Relaxed point defects in PbAs2O6 (P-31m)

Each is one defect in a periodic cell, named by the atoms that it adds and removes. Nearby atoms may have rearranged, and its site needn't be the most stable one. Unless it was free, the lattice is the bulk crystal's, which may come from another functional.

One Pb vacancy (As32O96Pb15, charge -2), relaxed in r2SCAN:
143
Lattice="9.7786 8.4685 0 -9.7786 8.4685 0 0 8.4685 11.0556" pbc="T T T"
Pb 2.412 4.164 0.002
Pb 4.975 8.469 0.009
Pb 2.412 12.774 0.003
O -0.563 4.237 1.727
O -3.38 5.849 1.723
O 1.511 5.856 1.723
O -5.827 6.839 1.719
O -0.933 6.844 1.719
O 3.957 6.85 1.734
O -7.898 8.468 1.748
O -3.014 8.468 1.704
O 1.878 8.469 1.724
O -5.826 10.097 1.72
O -0.933 10.093 1.72
O 3.957 10.087 1.734
O -3.379 11.088 1.723
O 1.511 11.081 1.723
O 6.394 11.078 1.736
O -5.46 12.707 1.731
O -0.563 12.7 1.727
O 4.318 12.698 1.731
O -3.385 14.328 1.737
O 6.739 8.468 1.782
O 8.837 10.096 1.761
O -8.258 11.105 1.772
O 1.52 14.301 1.772
O -0.942 15.308 1.761
As -2.447 7.059 2.746
As -2.447 9.878 2.747
As -0.011 2.802 2.766
As 0.002 5.64 2.762
As 2.447 7.056 2.759
As -7.346 9.859 2.76
As 2.447 9.881 2.76
As 7.359 9.879 2.774
As -4.894 11.288 2.759
As 0.002 11.297 2.762
As 4.895 11.289 2.77
As -4.884 14.116 2.77
As -0.012 14.135 2.767
As 4.884 14.117 2.759
As -2.42 15.526 2.774
As 2.432 15.547 2.76
O 0.555 4.237 3.808
O -1.509 5.865 3.79
O 3.38 5.858 3.801
O 0.938 6.845 3.791
O -3.949 6.851 3.788
O -1.878 8.468 3.781
O 3.011 8.469 3.798
O -3.949 10.086 3.788
O 0.938 10.092 3.792
O 5.832 10.105 3.814
O -6.388 11.063 3.801
O -1.508 11.072 3.791
O 3.381 11.079 3.801
O 8.269 11.089 3.844
O -4.326 12.697 3.803
O 0.555 12.7 3.809
O 5.453 12.709 3.803
O -1.511 14.316 3.844
O 3.39 14.342 3.8
O -3.947 15.301 3.814
O 0.942 15.306 3.83
O -1.885 16.937 3.841
O 3.02 16.937 3.832
O 0.943 18.569 3.83
Pb -4.889 8.469 5.527
Pb 4.89 8.469 5.527
Pb -7.344 12.689 5.522
Pb -2.434 12.689 5.531
Pb 2.435 12.717 5.523
Pb 7.345 12.717 5.531
Pb 0.008 16.937 5.489
Pb -0.007 8.469 5.564
O -0.942 6.837 7.223
O -3.02 8.469 7.221
O 1.886 8.469 7.211
O -0.942 10.1 7.223
O 3.948 10.105 7.239
O 1.511 11.09 7.208
O -0.554 12.706 7.244
O -8.268 14.317 7.209
O -5.831 15.301 7.239
O -0.554 21.169 7.245
O -3.39 11.064 7.253
O -5.452 12.697 7.25
O 4.327 12.71 7.25
O -3.38 14.327 7.251
O 1.509 14.334 7.262
O 6.389 14.342 7.253
O -0.937 15.314 7.261
O 3.95 15.32 7.265
O -3.01 16.938 7.254
O 1.878 16.938 7.273
O -0.937 18.561 7.261
O 3.95 18.555 7.265
O -3.38 19.548 7.252
O 1.509 19.541 7.263
As -2.432 9.859 8.293
As 2.421 9.88 8.279
As -4.883 11.288 8.294
As 0.012 11.271 8.286
As 4.884 11.29 8.283
As -4.895 14.117 8.283
As -0.002 14.108 8.291
As 4.895 14.118 8.294
As -7.358 15.527 8.279
As -2.446 15.525 8.293
As 2.447 15.528 8.306
As 7.347 15.547 8.293
As 2.447 18.347 8.307
As -2.446 18.35 8.293
As -0.002 19.767 8.291
As 0.012 22.604 8.287
O 0.942 10.097 9.292
O -1.519 11.105 9.281
O 3.385 11.078 9.317
O -4.318 12.708 9.323
O 0.564 12.706 9.325
O 5.461 12.699 9.323
O -6.394 14.328 9.317
O -1.511 14.325 9.33
O 3.38 14.318 9.33
O 8.259 14.302 9.282
O -8.836 15.31 9.292
O -3.956 15.319 9.318
O 0.933 15.313 9.333
O 5.827 15.309 9.334
O -6.738 16.938 9.271
O -1.877 16.937 9.329
O 3.015 16.938 9.349
O 7.898 16.938 9.304
O -3.956 18.556 9.319
O 0.933 18.562 9.334
O 5.827 18.566 9.334
O -1.51 19.55 9.33
O 3.38 19.557 9.33
O 0.564 21.17 9.326
Pb -4.974 16.937 11.043
Pb -2.411 12.632 11.05
Pb 0 16.937 11.054
Pb -2.411 21.242 11.051
